Relaxed structures from a DFT study of Ir on Pd's site in free-standing monolayer PdS2 (pentagonal)

They can include metastable forms and reference structures, such as a clean host or a free molecule. Learned potentials proposed many of the starting structures, and made any amorphous part.

A slab (IrPd23S48, charge +2, net moment 1 μB), relaxed in r2SCAN+rVV10:
72
Lattice="16.2222 11.0517 0 -16.2222 11.0517 0 0 0 17" pbc="T T F"
S -1.21 1.213 7.717
S 2.782 4.049 7.693
S -1.161 6.773 7.706
S -2.8 3.997 7.76
S 4.306 6.78 7.785
S -2.73 9.533 7.787
S 2.701 9.539 7.802
S -6.525 12.283 7.828
S -1.118 12.284 7.815
S -8.126 15.045 7.828
S -2.72 15.052 7.842
S -6.546 6.749 7.862
S 9.687 6.763 7.862
S -8.133 9.512 7.884
S 8.081 9.518 7.876
S 13.473 9.505 7.852
S -11.92 12.207 7.936
S 4.281 12.301 7.899
S 9.667 12.282 7.897
S 8.068 15.035 7.909
S -1.122 17.81 7.91
S 2.688 15.057 7.96
S 4.287 17.809 8.048
Pd -0.627 3.39 8.284
Pd 4.861 3.364 8.444
Pd -3.288 6.152 8.433
Pd 2.132 6.151 8.351
Pd -0.578 8.907 8.393
S -13.49 9.577 8.391
Pd 7.537 6.146 8.482
Pd -5.971 8.906 8.474
Pd 4.834 8.916 8.493
Pd 10.23 8.908 8.523
Ir -14.095 11.671 8.502
Pd -8.655 11.674 8.527
Pd -3.269 11.677 8.462
Pd 2.127 11.671 8.5
Pd 7.524 11.665 8.536
Pd 12.911 11.668 8.468
Pd -5.975 14.433 8.473
Pd -0.579 14.426 8.504
Pd 10.227 14.435 8.523
Pd -3.281 17.196 8.513
S 1.522 2.713 8.61
Pd -8.679 6.138 8.565
Pd 4.833 14.435 8.606
Pd 2.123 17.19 8.648
Pd -0.606 19.977 8.553
Pd -11.341 8.9 8.715
S -0.032 5.533 8.951
S 1.567 8.285 9.039
S -0.048 0.083 9.065
S -3.834 2.777 9.112
S -5.421 5.541 9.137
S 5.378 5.532 9.085
S -3.813 8.307 9.09
S -0.027 11.042 9.1
S -5.412 11.06 9.1
S -9.217 13.837 9.143
S -3.825 13.825 9.121
S -5.431 16.579 9.133
S -9.167 8.293 9.237
S 6.976 8.289 9.154
S 5.373 11.058 9.182
S 10.781 11.058 9.168
S 1.554 13.803 9.197
S 6.985 13.809 9.211
S -0.052 16.562 9.211
S -3.84 19.349 9.166
S -10.756 11.077 9.281
S 5.416 16.569 9.293
S 1.472 19.292 9.307

A slab (IrPd23S48, charge +1), relaxed in r2SCAN+rVV10:
72
Lattice="16.2222 11.0517 0 -16.2222 11.0517 0 0 0 17" pbc="T T F"
S -1.218 1.216 7.719
S 2.781 4.05 7.703
S -1.169 6.778 7.711
S -2.807 3.993 7.762
S 4.305 6.779 7.791
S -2.737 9.529 7.783
S 2.7 9.54 7.805
S -6.522 12.28 7.816
S -1.127 12.287 7.812
S -8.123 15.049 7.82
S -2.729 15.046 7.839
S -6.545 6.747 7.85
S 9.687 6.761 7.851
S -8.129 9.517 7.874
S 8.083 9.522 7.863
S 13.466 9.502 7.853
S -11.919 12.206 7.935
S 4.283 12.297 7.895
S 9.668 12.281 7.878
S 8.07 15.038 7.895
S -1.132 17.813 7.909
S 2.687 15.057 7.956
S 4.287 17.808 8.045
Pd -0.632 3.391 8.289
Pd 4.862 3.364 8.444
Pd -3.294 6.151 8.433
Pd 2.13 6.152 8.356
Pd -0.583 8.909 8.399
S -13.489 9.58 8.389
Pd 7.538 6.148 8.482
Pd -5.973 8.906 8.474
Pd 4.836 8.915 8.489
Pd 10.228 8.909 8.52
Ir -14.097 11.671 8.503
Pd -8.652 11.676 8.528
Pd -3.275 11.674 8.46
Pd 2.125 11.671 8.498
Pd 7.526 11.668 8.535
Pd 12.903 11.666 8.466
Pd -5.977 14.433 8.474
Pd -0.585 14.427 8.505
Pd 10.224 14.436 8.52
Pd -3.287 17.194 8.512
S 1.517 2.711 8.613
Pd -8.677 6.139 8.562
Pd 4.834 14.433 8.596
Pd 2.121 17.19 8.641
Pd -0.611 19.978 8.553
Pd -11.34 8.899 8.708
S -0.036 5.535 8.952
S 1.564 8.285 9.04
S -0.054 0.084 9.066
S -3.842 2.773 9.12
S -5.426 5.543 9.145
S 5.383 5.529 9.086
S -3.819 8.304 9.1
S -0.032 11.045 9.1
S -5.417 11.061 9.116
S -9.214 13.84 9.141
S -3.832 13.82 9.131
S -5.436 16.581 9.144
S -9.164 8.297 9.232
S 6.98 8.296 9.155
S 5.378 11.055 9.182
S 10.773 11.062 9.178
S 1.55 13.802 9.19
S 6.988 13.813 9.212
S -0.055 16.563 9.205
S -3.848 19.345 9.173
S -10.752 11.074 9.278
S 5.42 16.564 9.285
S 1.469 19.291 9.297

A slab (IrPd23S48, charge +1, net moment 2 μB), relaxed in r2SCAN+rVV10:
72
Lattice="16.2222 11.0517 0 -16.2222 11.0517 0 0 0 17" pbc="T T F"
S -1.197 1.238 7.718
S -1.147 6.769 7.736
S -2.775 4.004 7.751
S 2.745 4.026 7.779
S 4.296 6.769 7.841
S 9.68 6.757 7.845
S -2.733 9.529 7.783
S 2.697 9.531 7.832
S 13.466 9.502 7.807
S -1.127 12.282 7.805
S -2.732 15.04 7.818
S -1.135 17.792 7.831
S -6.556 6.752 7.878
S -8.146 9.513 7.928
S 8.077 9.52 7.864
S -6.542 12.278 7.861
S 4.283 12.292 7.896
S 9.662 12.287 7.877
S -8.131 15.048 7.86
S 2.693 15.048 7.914
S 8.066 15.039 7.916
S -11.958 12.262 8.043
S 4.293 17.807 7.993
S -13.504 9.54 8.083
Pd -0.609 3.392 8.334
Pd -3.286 6.152 8.431
Pd 2.129 6.151 8.423
Pd -0.581 8.91 8.414
Pd 12.923 11.669 8.445
Pd 4.858 3.394 8.526
Pd 7.536 6.152 8.509
Pd -5.978 8.906 8.499
Pd 4.834 8.915 8.515
Pd 10.23 8.908 8.5
Ir -14.095 11.67 8.489
Pd -3.275 11.675 8.462
Pd 2.125 11.671 8.499
Pd 7.526 11.668 8.538
Pd -5.978 14.433 8.488
Pd -0.584 14.427 8.477
Pd 10.229 14.436 8.513
Pd -3.285 17.191 8.475
Pd -0.606 19.95 8.466
Pd -8.686 6.138 8.584
Pd -8.672 11.674 8.562
Pd 4.832 14.432 8.589
Pd 2.123 17.191 8.57
Pd -11.361 8.898 8.669
S 1.536 2.748 8.904
S -0.012 0.031 8.959
S -0.038 5.533 9.01
S -3.826 2.777 9.087
S -5.415 5.537 9.136
S -3.814 8.304 9.096
S 1.559 8.293 9.082
S -5.411 11.057 9.128
S -0.033 11.05 9.103
S 10.791 11.06 9.139
S -3.826 13.825 9.126
S -5.429 16.586 9.136
S -0.045 16.574 9.145
S -3.84 19.344 9.127
S 5.386 5.553 9.156
S 6.983 8.301 9.169
S 5.377 11.059 9.192
S -9.214 13.845 9.188
S 1.552 13.812 9.164
S 6.983 13.811 9.223
S 1.507 19.317 9.211
S -9.198 8.286 9.262
S -10.778 11.054 9.282
S 5.396 16.571 9.273

A slab (IrPd23S48, net moment 1 μB), relaxed in r2SCAN+rVV10:
72
Lattice="16.2222 11.0517 0 -16.2222 11.0517 0 0 0 17" pbc="T T F"
S -1.18 1.224 7.772
S -2.765 3.993 7.789
S 2.726 4.018 7.79
S -1.146 6.763 7.773
S 4.29 6.767 7.826
S 9.683 6.758 7.839
S -2.732 9.522 7.803
S 2.69 9.527 7.825
S 13.484 9.518 7.834
S -6.534 12.281 7.828
S -1.13 12.283 7.812
S -8.134 15.044 7.841
S -2.728 15.046 7.828
S -6.548 6.753 7.854
S -8.135 9.513 7.874
S 8.083 9.522 7.852
S -11.954 12.252 7.924
S 4.28 12.29 7.87
S 9.672 12.282 7.861
S 8.076 15.043 7.875
S 2.689 15.051 7.889
S -1.135 17.806 7.854
S 4.277 17.817 7.95
S -13.515 9.556 8.055
Pd -0.603 3.383 8.385
Pd 2.13 6.149 8.434
Pd -0.581 8.908 8.437
Pd 4.845 3.38 8.492
Pd -8.686 6.143 8.538
Pd -3.286 6.147 8.454
Pd 7.536 6.147 8.488
Pd -5.979 8.907 8.488
Pd 4.831 8.912 8.493
Pd 10.232 8.908 8.497
Ir -14.097 11.671 8.503
Pd -8.669 11.67 8.52
Pd -3.278 11.671 8.463
Pd 2.125 11.671 8.488
Pd 7.528 11.671 8.515
Pd 12.92 11.672 8.471
Pd -5.982 14.433 8.479
Pd -0.581 14.429 8.482
Pd 4.831 14.434 8.545
Pd 10.229 14.435 8.503
Pd -3.285 17.195 8.487
Pd -0.594 19.962 8.499
Pd -11.368 8.907 8.615
Pd 2.12 17.193 8.553
S 1.545 2.736 8.948
S -0.027 5.527 9.043
S -0.018 0.037 9.077
S -3.838 2.776 9.12
S -5.424 5.537 9.139
S 5.387 5.538 9.127
S -3.824 8.3 9.113
S 1.562 8.293 9.091
S 6.978 8.296 9.145
S -5.42 11.062 9.123
S -0.029 11.053 9.106
S -3.833 13.821 9.122
S -5.433 16.584 9.133
S -3.84 19.348 9.138
S -9.205 8.296 9.206
S -10.789 11.067 9.228
S 5.38 11.058 9.163
S 10.782 11.059 9.155
S -9.231 13.827 9.153
S 1.56 13.814 9.152
S 6.982 13.818 9.18
S -0.041 16.574 9.154
S 5.396 16.577 9.217
S 1.522 19.321 9.205

A slab (IrPd23S48, charge +1, net moment 2 μB), relaxed in HSE06:
72
Lattice="16.2796 11.0471 0 -16.2796 11.0471 0 0 0 17" pbc="T T F"
S -1.199 1.24 7.733
S -2.773 3.993 7.744
S -1.161 6.768 7.722
S 2.773 4.021 7.806
S -6.576 6.747 7.815
S 4.295 6.761 7.817
S 9.713 6.753 7.817
S -2.736 9.524 7.763
S 2.71 9.522 7.796
S 8.123 9.517 7.81
S 13.528 9.494 7.808
S -6.569 12.27 7.833
S -1.141 12.277 7.786
S 4.287 12.283 7.839
S 9.701 12.277 7.815
S -8.15 15.043 7.838
S -2.734 15.035 7.808
S 8.109 15.033 7.84
S -1.142 17.792 7.848
S -8.169 9.521 7.884
S 2.701 15.042 7.88
S 4.302 17.793 7.97
S -13.564 9.526 8.183
Pd -0.618 3.397 8.332
S -12.038 12.272 8.263
Pd -3.301 6.148 8.388
Pd 2.132 6.151 8.406
Pd -6.003 8.902 8.442
Pd -0.586 8.909 8.382
Pd -3.289 11.669 8.424
Pd 2.132 11.665 8.445
Pd 12.965 11.663 8.415
Pd -5.998 14.427 8.449
Pd -0.586 14.42 8.447
Pd 10.265 14.429 8.444
Pd -8.708 6.131 8.504
Pd 7.569 6.154 8.459
Pd 4.853 8.912 8.453
Pd 10.269 8.906 8.45
Ir -14.155 11.654 8.525
Pd -8.694 11.679 8.545
Pd 7.558 11.664 8.456
Pd 4.849 14.422 8.51
Pd -3.296 17.185 8.455
Pd -0.612 19.942 8.485
Pd 4.89 3.403 8.553
Pd 2.132 17.177 8.555
Pd -11.401 8.874 8.654
S 1.524 2.752 8.872
S -0.044 0.044 8.996
S -3.861 2.774 9.041
S -0.041 5.546 8.978
S -3.845 8.299 9.034
S 1.559 8.296 9.028
S -0.025 11.051 9.047
S -5.435 5.537 9.065
S 5.421 5.568 9.104
S 7.007 8.31 9.088
S -5.426 11.051 9.078
S 5.41 11.058 9.096
S 10.827 11.061 9.079
S -3.85 13.817 9.075
S 1.555 13.804 9.103
S 7.004 13.808 9.115
S -5.442 16.579 9.078
S -0.035 16.561 9.115
S -3.866 19.339 9.092
S -9.229 8.276 9.181
S -9.224 13.859 9.169
S 5.44 16.552 9.189
S 1.486 19.283 9.228
S -10.772 11.011 9.278

A slab (IrPd23S48, charge +1), relaxed in HSE06:
72
Lattice="16.2796 11.0471 0 -16.2796 11.0471 0 0 0 17" pbc="T T F"
S -1.222 1.201 7.686
S -2.807 3.989 7.736
S 2.818 4.047 7.661
S -1.187 6.781 7.678
S 4.311 6.771 7.782
S -2.741 9.531 7.79
S 2.716 9.537 7.81
S -1.138 12.287 7.842
S -8.145 15.036 7.847
S -6.587 6.746 7.88
S 9.714 6.754 7.866
S -8.159 9.516 7.933
S 8.118 9.516 7.87
S 13.524 9.486 7.851
S -11.944 12.182 7.948
S -6.559 12.27 7.86
S 4.29 12.295 7.927
S 9.688 12.277 7.883
S -2.729 15.04 7.879
S 8.098 15.034 7.936
S -1.138 17.805 7.948
S 2.703 15.056 8.011
S 4.301 17.803 8.129
Pd -0.634 3.388 8.21
Pd 2.132 6.147 8.312
S 1.515 2.688 8.437
Pd 4.883 3.354 8.433
Pd -3.306 6.148 8.397
Pd -0.587 8.905 8.376
Pd 12.95 11.657 8.425
Pd 7.562 6.143 8.474
Pd -5.996 8.901 8.489
Pd 4.851 8.909 8.475
Pd 10.263 8.906 8.508
Ir -14.148 11.666 8.5
Pd -3.287 11.671 8.469
Pd 2.132 11.666 8.506
Pd 7.551 11.66 8.534
Pd -5.999 14.425 8.49
Pd -0.587 14.422 8.532
Pd 10.261 14.43 8.508
Pd -3.298 17.188 8.526
Pd -8.709 6.136 8.602
S -13.53 9.598 8.566
Pd -8.685 11.674 8.569
Pd 4.851 14.426 8.63
Pd -0.619 19.977 8.565
Pd 2.132 17.184 8.692
Pd -11.381 8.896 8.787
S -0.038 5.528 8.872
S -0.073 0.102 9.049
S 1.56 8.274 8.997
S -3.856 2.768 9.061
S -5.428 5.538 9.117
S 5.403 5.525 9.053
S -3.835 8.296 9.065
S 6.995 8.29 9.123
S -0.026 11.035 9.083
S -5.425 11.053 9.115
S 10.825 11.061 9.136
S -9.259 13.844 9.144
S -3.854 13.815 9.132
S -5.449 16.577 9.132
S -3.87 19.343 9.149
S 5.404 11.043 9.166
S 1.548 13.795 9.201
S 7.007 13.801 9.214
S -0.048 16.562 9.222
S -9.208 8.296 9.26
S -10.792 11.083 9.308
S 5.452 16.551 9.324
S 1.445 19.285 9.339

A slab (IrPd23S48, net moment 1 μB), relaxed in HSE06:
72
Lattice="16.2796 11.0471 0 -16.2796 11.0471 0 0 0 17" pbc="T T F"
S -1.181 1.22 7.811
S -2.761 3.989 7.822
S 2.738 4.015 7.813
S -1.155 6.759 7.805
S -2.733 9.517 7.831
S -1.14 12.277 7.843
S -6.577 6.749 7.874
S 4.295 6.76 7.854
S 9.709 6.753 7.869
S -8.155 9.51 7.887
S 2.704 9.52 7.855
S 8.119 9.516 7.88
S 13.54 9.513 7.863
S -11.995 12.249 7.918
S -6.564 12.275 7.853
S 4.287 12.281 7.893
S 9.7 12.275 7.886
S -8.154 15.037 7.867
S -2.729 15.039 7.859
S 2.704 15.041 7.907
S 8.113 15.035 7.896
S -1.147 17.798 7.881
S 4.285 17.805 7.96
S -13.563 9.546 8.066
Pd -0.603 3.381 8.404
Pd 2.137 6.146 8.45
Pd 4.86 3.377 8.493
Pd -8.717 6.14 8.536
Pd -3.297 6.144 8.463
Pd 7.562 6.143 8.498
Pd -6.001 8.904 8.49
Pd -0.583 8.905 8.452
Pd 4.847 8.907 8.503
Pd 10.268 8.904 8.507
Ir -14.147 11.666 8.505
Pd -8.703 11.665 8.516
Pd -3.289 11.667 8.474
Pd 2.133 11.666 8.498
Pd 7.555 11.665 8.522
Pd 12.969 11.667 8.484
Pd -6.003 14.427 8.489
Pd -0.582 14.424 8.493
Pd 4.849 14.427 8.545
Pd 10.267 14.428 8.508
Pd -3.297 17.188 8.499
Pd -0.596 19.954 8.508
Pd -11.41 8.903 8.6
Pd 2.128 17.185 8.552
S 1.548 2.739 8.943
S -0.021 5.527 9.043
S -0.02 0.033 9.086
S -3.859 2.775 9.113
S -5.437 5.536 9.126
S 5.412 5.534 9.117
S -3.847 8.297 9.102
S 1.561 8.291 9.09
S 6.995 8.293 9.137
S -5.433 11.058 9.111
S -0.021 11.051 9.102
S 10.829 11.056 9.144
S -9.273 13.819 9.137
S -3.854 13.816 9.116
S 1.562 13.811 9.142
S -5.445 16.578 9.128
S -0.03 16.57 9.144
S -3.861 19.341 9.13
S -9.252 8.295 9.178
S -10.831 11.066 9.194
S 5.406 11.055 9.152
S 6.999 13.814 9.166
S 5.421 16.571 9.195
S 1.525 19.315 9.191

A slab (IrPd23S48, charge -1), relaxed in r2SCAN+rVV10:
72
Lattice="16.2222 11.0517 0 -16.2222 11.0517 0 0 0 17" pbc="T T F"
S -1.158 1.222 7.784
S -2.745 4.002 7.792
S -1.125 6.754 7.839
S 8.087 9.521 7.85
S 13.504 9.528 7.826
S 9.677 12.279 7.844
S 8.082 15.048 7.835
S 2.69 3.997 7.855
S -6.545 6.761 7.852
S 4.283 6.76 7.861
S 9.685 6.752 7.853
S -8.137 9.511 7.883
S -2.726 9.516 7.852
S 2.678 9.518 7.855
S -13.524 9.57 7.898
S -11.987 12.285 7.935
S -6.537 12.285 7.857
S -1.131 12.278 7.85
S 4.272 12.285 7.85
S -8.141 15.038 7.884
S -2.725 15.043 7.863
S 2.68 15.051 7.853
S -1.138 17.796 7.852
S 4.258 17.836 7.882
Pd -0.583 3.37 8.43
Pd 4.83 3.388 8.537
Pd -8.691 6.145 8.504
Pd -3.28 6.145 8.478
Pd 2.133 6.143 8.496
Pd 7.536 6.147 8.511
Pd -5.981 8.908 8.508
Pd -0.577 8.905 8.497
Pd 4.827 8.913 8.502
Pd 10.237 8.908 8.492
Ir -14.097 11.671 8.508
Pd -8.679 11.664 8.528
Pd -3.278 11.667 8.501
Pd 2.125 11.67 8.499
Pd 7.529 11.675 8.494
Pd 12.932 11.677 8.468
Pd -5.985 14.434 8.515
Pd -0.576 14.429 8.503
Pd 4.827 14.438 8.494
Pd 10.233 14.433 8.478
Pd -3.284 17.195 8.501
Pd 2.117 17.199 8.512
Pd -0.578 19.954 8.478
Pd -11.39 8.919 8.564
S 0.013 0.007 9.077
S 1.547 2.721 9.112
S -3.833 2.781 9.103
S -5.425 5.53 9.13
S -0.013 5.506 9.111
S -3.83 8.292 9.149
S 1.567 8.293 9.147
S 6.976 8.301 9.145
S -5.425 11.061 9.149
S -0.022 11.056 9.145
S 5.382 11.066 9.147
S 10.789 11.06 9.141
S 1.575 13.822 9.145
S 6.978 13.828 9.135
S 5.378 16.589 9.147
S -3.831 19.357 9.126
S 5.391 5.546 9.163
S -9.225 8.287 9.191
S -10.809 11.064 9.216
S -9.25 13.811 9.18
S -3.835 13.818 9.154
S -5.433 16.589 9.159
S -0.032 16.58 9.153
S 1.562 19.344 9.16

A slab (IrPd23S48, charge -1, net moment 2 μB), relaxed in r2SCAN+rVV10:
72
Lattice="16.2222 11.0517 0 -16.2222 11.0517 0 0 0 17" pbc="T T F"
S -1.178 1.212 7.741
S -1.144 6.761 7.727
S -2.77 3.989 7.756
S 2.728 4.02 7.757
S 4.298 6.772 7.83
S -2.732 9.522 7.78
S 2.688 9.534 7.819
S 13.486 9.51 7.834
S -6.534 12.277 7.834
S -1.123 12.281 7.802
S -2.722 15.044 7.836
S -6.553 6.748 7.865
S 9.685 6.756 7.86
S -8.143 9.516 7.903
S 8.078 9.529 7.888
S -11.949 12.248 7.936
S 4.285 12.296 7.911
S 9.67 12.278 7.885
S -8.138 15.049 7.863
S 8.066 15.047 7.917
S 2.687 15.054 7.925
S -1.126 17.797 7.863
S 4.28 17.816 8.004
S -13.517 9.551 8.082
Pd -0.605 3.379 8.342
Pd -3.281 6.143 8.425
Pd 2.132 6.149 8.407
Pd -0.581 8.903 8.411
Pd 4.843 3.382 8.493
Pd 7.531 6.15 8.508
Pd -5.978 8.906 8.488
Pd 4.829 8.917 8.51
Pd 10.233 8.91 8.517
Ir -14.098 11.671 8.497
Pd -8.673 11.674 8.539
Pd -3.272 11.668 8.453
Pd 2.125 11.671 8.502
Pd 12.925 11.667 8.46
Pd -5.981 14.433 8.488
Pd -0.578 14.425 8.493
Pd 10.23 14.436 8.514
Pd -3.28 17.191 8.495
Pd -0.592 19.96 8.503
Pd -8.691 6.147 8.576
Pd 7.523 11.674 8.553
Pd 4.832 14.439 8.591
Pd 2.119 17.193 8.592
Pd -11.366 8.91 8.653
S 1.544 2.739 8.912
S -0.029 5.525 8.994
S -0.024 0.042 9.059
S -3.826 2.775 9.096
S -5.418 5.542 9.138
S 5.376 5.544 9.138
S -3.815 8.294 9.085
S 1.563 8.288 9.076
S -0.034 11.046 9.093
S -5.419 11.064 9.119
S -3.827 13.813 9.118
S -5.433 16.586 9.146
S -3.832 19.345 9.139
S -9.202 8.302 9.241
S 6.973 8.298 9.168
S 5.373 11.061 9.203
S 10.787 11.066 9.17
S -9.236 13.831 9.165
S 1.562 13.808 9.182
S 6.982 13.821 9.223
S -0.047 16.571 9.171
S 1.522 19.323 9.238
S -10.794 11.078 9.253
S 5.394 16.582 9.273

A slab (IrPd23S48, charge -1), relaxed in HSE06:
72
Lattice="16.2796 11.0471 0 -16.2796 11.0471 0 0 0 17" pbc="T T F"
S -1.161 1.215 7.826
S -2.743 3.996 7.827
S 2.696 3.991 7.878
S -1.134 6.746 7.869
S 9.71 6.748 7.871
S -6.576 6.757 7.873
S 4.29 6.755 7.88
S -8.157 9.506 7.893
S -2.729 9.509 7.872
S 2.694 9.512 7.876
S 8.12 9.516 7.87
S 13.559 9.527 7.853
S -13.567 9.563 7.896
S -12.034 12.284 7.926
S -6.566 12.279 7.871
S -1.143 12.271 7.866
S 4.28 12.277 7.869
S 9.704 12.271 7.866
S -8.164 15.029 7.899
S -2.727 15.037 7.877
S 2.698 15.04 7.865
S 8.118 15.04 7.856
S -1.152 17.789 7.865
S 4.265 17.827 7.891
Pd -0.58 3.366 8.449
Pd 4.843 3.384 8.529
Pd -8.723 6.144 8.502
Pd -3.291 6.141 8.486
Pd 2.14 6.139 8.503
Pd 7.561 6.143 8.51
Pd -11.434 8.918 8.548
Pd -6.003 8.905 8.508
Pd -0.579 8.9 8.502
Pd 4.843 8.907 8.505
Pd 10.271 8.904 8.494
Ir -14.145 11.666 8.499
Pd -8.714 11.66 8.516
Pd -3.29 11.662 8.499
Pd 2.133 11.666 8.498
Pd 7.556 11.669 8.498
Pd 12.98 11.673 8.483
Pd -6.007 14.428 8.512
Pd -0.577 14.424 8.499
Pd 4.844 14.431 8.492
Pd 10.269 14.427 8.482
Pd -3.297 17.189 8.5
Pd 2.124 17.192 8.502
Pd -0.577 19.948 8.478
S 1.552 2.722 9.105
S -3.857 2.781 9.099
S -5.438 5.528 9.115
S -0.003 5.505 9.109
S 5.416 5.543 9.144
S -3.853 8.291 9.133
S 1.565 8.292 9.134
S 6.993 8.296 9.129
S -16.256 11.049 9.072
S -5.438 11.059 9.13
S -0.015 11.054 9.126
S 5.408 11.062 9.132
S 10.831 11.055 9.128
S -3.856 13.814 9.132
S 1.573 13.819 9.124
S 6.995 13.823 9.12
S -5.446 16.583 9.14
S -0.025 16.575 9.127
S 5.401 16.585 9.124
S -3.853 19.35 9.11
S 1.569 19.34 9.127
S -9.27 8.288 9.163
S -10.85 11.069 9.174
S -9.293 13.803 9.155

A slab (IrPd23S48, charge -2, net moment 1 μB), relaxed in r2SCAN+rVV10:
72
Lattice="16.2222 11.0517 0 -16.2222 11.0517 0 0 0 17" pbc="T T F"
S 2.774 4.131 7.432
S 4.33 6.855 7.64
S -11.928 12.262 7.611
S -1.104 6.695 7.743
S -2.703 9.486 7.738
S -6.515 12.242 7.712
S -0.128 1.019 7.792
S -8.134 9.477 7.814
S -13.649 9.58 7.766
S 2.678 9.59 7.783
S -1.11 12.306 7.832
S -8.114 15.054 7.75
S -6.527 6.673 7.941
S -2.721 15.051 7.917
S -2.643 3.787 8.019
S 9.713 6.756 7.967
S 8.1 9.552 8.002
Ir -14.08 11.82 8.029
S 4.273 12.345 7.97
S 2.649 15.114 8.025
S 4.19 17.854 7.972
S 8.131 15.024 8.087
S -1.195 17.821 8.084
Pd 4.872 3.412 8.179
Pd 2.196 6.204 8.248
S 9.706 12.25 8.176
S 13.28 9.416 8.326
Pd -0.34 3.317 8.406
Pd 7.527 6.148 8.438
Pd -5.97 8.861 8.446
Pd -0.562 8.882 8.388
Pd -3.261 11.635 8.414
Pd -8.673 11.655 8.37
Pd -5.99 14.385 8.438
Pd -3.207 6.049 8.482
Pd -11.451 8.966 8.484
Pd 4.818 8.952 8.457
Pd 2.118 11.703 8.531
Pd -8.702 6.148 8.603
Pd -0.586 14.442 8.597
Pd 7.503 11.687 8.687
Pd 4.808 14.485 8.651
Pd -3.338 17.13 8.719
Pd 2.058 17.275 8.665
S 1.852 2.844 8.827
Pd 10.171 8.867 8.815
Pd 10.288 14.396 8.765
Pd -0.775 19.969 8.798
S 5.357 5.545 8.919
S 0.087 5.509 8.985
S -3.796 8.241 9.016
S 1.596 8.299 9.039
S -5.423 11.028 9.021
S -10.829 11.12 9.03
S -9.276 13.809 8.97
S -9.283 8.33 9.127
S -0.033 11.028 9.091
S -3.852 13.756 9.111
S -5.355 5.527 9.25
S 6.921 8.271 9.154
Pd 12.92 11.472 9.209
S -5.51 16.487 9.244
S 1.507 19.508 9.228
S 5.335 11.072 9.255
S 1.553 13.827 9.273
S 6.941 13.838 9.328
S -0.055 16.592 9.332
S 5.35 16.654 9.26
S -3.735 2.746 9.475
S 15.247 11.194 9.487
S 10.664 11.033 9.557
S -3.972 19.178 9.568

A slab (IrPd23S48, charge -2, net moment 1 μB), relaxed in r2SCAN+rVV10:
72
Lattice="16.2222 11.0517 0 -16.2222 11.0517 0 0 0 17" pbc="T T F"
S -1.147 1.215 7.735
S -2.74 4 7.753
S -1.114 6.752 7.807
S -2.717 9.511 7.849
S 13.513 9.517 7.8
S -1.118 12.271 7.841
S 9.675 12.273 7.839
S -1.124 17.787 7.838
S 2.693 3.998 7.852
S 9.68 6.743 7.869
S -6.546 6.758 7.859
S 4.286 6.761 7.889
S -8.146 9.52 7.925
S 2.67 9.518 7.851
S 8.076 9.525 7.879
S -13.526 9.57 7.906
S -6.541 12.279 7.887
S 4.271 12.289 7.867
S -8.153 15.04 7.934
S -2.714 15.036 7.864
S 2.671 15.052 7.852
S 8.073 15.056 7.857
S 4.256 17.842 7.905
S -11.977 12.286 7.971
Pd -0.58 3.364 8.389
Pd 12.944 11.669 8.427
Pd -3.269 6.139 8.455
Pd 2.133 6.141 8.498
Pd -8.7 6.151 8.522
Pd 7.523 6.153 8.546
Pd -5.98 8.908 8.519
Pd -0.571 8.898 8.489
Pd 4.822 8.919 8.52
Pd 10.236 8.908 8.491
Ir -14.096 11.671 8.507
Pd -3.267 11.66 8.5
Pd 2.127 11.669 8.505
Pd 7.519 11.682 8.509
Pd -5.985 14.433 8.534
Pd -0.569 14.422 8.507
Pd 4.821 14.445 8.507
Pd 10.233 14.433 8.468
Pd -3.272 17.188 8.492
Pd 2.116 17.199 8.522
Pd -0.573 19.949 8.464
Pd 4.826 3.39 8.575
Pd -11.395 8.922 8.594
Pd -8.69 11.67 8.573
S 0.008 0.008 9.045
S 1.544 2.721 9.104
S -3.82 2.773 9.056
S -5.422 5.532 9.121
S -0.017 5.498 9.081
S -3.822 8.283 9.13
S -0.02 11.051 9.14
S 10.796 11.067 9.122
S -3.826 13.813 9.145
S 6.969 13.836 9.146
S -3.82 19.354 9.097
S 5.378 5.552 9.207
S -9.232 8.29 9.22
S 1.575 8.288 9.156
S 6.967 8.309 9.169
S -5.424 11.063 9.165
S 5.37 11.075 9.172
S -9.258 13.815 9.227
S 1.586 13.82 9.164
S -5.431 16.597 9.165
S -0.031 16.575 9.152
S 5.367 16.595 9.174
S 1.563 19.343 9.178
S -10.819 11.065 9.265
